Relaxed crystal structures

LiSrFeF6 (P21/c), relaxed in r2SCAN+U:
{"group": "P2_1/c", "cell": {"a": 5.306, "b": 8.693, "c": 10.232, "beta": 92.7}, "sites": [["Li", "4e", 0.2039, 0.0812, 0.2598], ["Sr", "4e", 0.2505, 0.7005, 0.5029], ["Fe", "4e", 0.2932, 0.0829, 0.7399], ["F", "4e", 0.0248, 0.0407, 0.8632], ["F", "4e", 0.11, 0.2332, 0.6392], ["F", "4e", 0.1293, 0.586, 0.148], ["F", "4e", 0.3833, 0.242, 0.3519], ["F", "4e", 0.4052, 0.5939, 0.8565], ["F", "4e", 0.5126, 0.5371, 0.363]]}

FeZrF6 (Immm), relaxed in r2SCAN+U:
{"group": "Immm", "cell": {"a": 5.681, "b": 5.828, "c": 8.191}, "sites": [["Fe", "2a", 0, 0, 0], ["Zr", "2c", 0.5, 0.5, 0], ["F", "4i", 0, 0, 0.255], ["F", "8n", 0.2492, 0.2553, 0]]}

Cs2TlFeF6 (Fm-3m), relaxed in r2SCAN+U:
{"group": "Fm-3m", "cell": {"a": 9.225}, "sites": [["Fe", "4a", 0, 0, 0], ["Tl", "4b", 0.5, 0.5, 0.5], ["Cs", "8c", 0.25, 0.25, 0.25], ["F", "24e", 0.2111, 0, 0]]}

FeRhF6 (R-3), relaxed in r2SCAN+U:
{"group": "R-3", "cell": {"a": 4.968, "c": 13.598}, "sites": [["Fe", "3a", 0, 0, 0], ["Rh", "3b", 0, 0, 0.5], ["F", "18f", 0.0237, 0.3304, 0.0823]]}

Rb2CuFeF6 (I4/mmm), relaxed in r2SCAN+U:
{"group": "I4/mmm", "cell": {"a": 5.758, "c": 8.714}, "sites": [["Rb", "4d", 0, 0.5, 0.25], ["Cu", "2a", 0, 0, 0], ["Fe", "2b", 0, 0, 0.5], ["F", "4e", 0, 0, 0.2761], ["F", "8h", 0.2362, 0.2362, 0]]}

FeSnF6 (P-1), relaxed in r2SCAN+U:
{"group": "P-1", "cell": {"a": 5.112, "b": 5.172, "c": 5.579, "alpha": 63.42, "beta": 63.1, "gamma": 60.93}, "sites": [["Fe", "1a", 0, 0, 0], ["Sn", "1h", 0.5, 0.5, 0.5], ["F", "2i", 0.1247, 0.3868, 0.7454], ["F", "2i", 0.2512, 0.8671, 0.2604], ["F", "2i", 0.3927, 0.7468, 0.7381]]}

CsFeSnF6 (F-43m), relaxed in r2SCAN+U:
{"group": "F-43m", "cell": {"a": 8.723}, "sites": [["Fe", "4a", 0, 0, 0], ["Sn", "4b", 0.5, 0.5, 0.5], ["Cs", "4c", 0.25, 0.25, 0.25], ["F", "24f", 0.2245, 0, 0]]}

Cs2FeAuF6 (Fm-3m), relaxed in r2SCAN+U:
{"group": "Fm-3m", "cell": {"a": 8.904}, "sites": [["Fe", "4a", 0, 0, 0], ["Au", "4b", 0.5, 0.5, 0.5], ["Cs", "8c", 0.25, 0.25, 0.25], ["F", "24e", 0.2192, 0, 0]]}

Cs2FeF6 (I4/mmm), relaxed in r2SCAN+U:
{"group": "I4/mmm", "cell": {"a": 6.156, "c": 9.515}, "sites": [["Fe", "2a", 0, 0, 0], ["Cs", "4d", 0, 0.5, 0.25], ["F", "4e", 0, 0, 0.2037], ["F", "8h", 0.2066, 0.2066, 0]]}

Rb2AgFeF6 (Fm-3m), relaxed in r2SCAN+U:
{"group": "Fm-3m", "cell": {"a": 8.666}, "sites": [["Fe", "4a", 0, 0, 0], ["Ag", "4b", 0.5, 0.5, 0.5], ["Rb", "8c", 0.25, 0.25, 0.25], ["F", "24e", 0.2241, 0, 0]]}

Rb2AgFeF6 (Fm-3m), relaxed in HSE06:
{"group": "Fm-3m", "cell": {"a": 8.757}, "sites": [["Fe", "4a", 0, 0, 0], ["Ag", "4b", 0.5, 0.5, 0.5], ["Rb", "8c", 0.25, 0.25, 0.25], ["F", "24e", 0.2214, 0, 0]]}

TlFeF6 (R-3), relaxed in r2SCAN+U:
{"group": "R-3", "cell": {"a": 5.177, "c": 14.377}, "sites": [["Fe", "3a", 0, 0, 0], ["Tl", "3b", 0, 0, 0.5], ["F", "18f", 0.0123, 0.3103, 0.0784]]}

TlFeF6 (R-3), relaxed in HSE06:
{"group": "R-3", "cell": {"a": 5.494, "c": 14.145}, "sites": [["Fe", "3a", 0, 0, 0], ["Tl", "3b", 0, 0, 0.5], ["F", "18f", 0.0603, 0.3126, 0.0788]]}

CsHgFeF6 (F-43m), relaxed in r2SCAN+U:
{"group": "F-43m", "cell": {"a": 8.556}, "sites": [["Fe", "4a", 0, 0, 0], ["Hg", "4b", 0.5, 0.5, 0.5], ["Cs", "4c", 0.25, 0.25, 0.25], ["F", "24f", 0.2282, 0, 0]]}
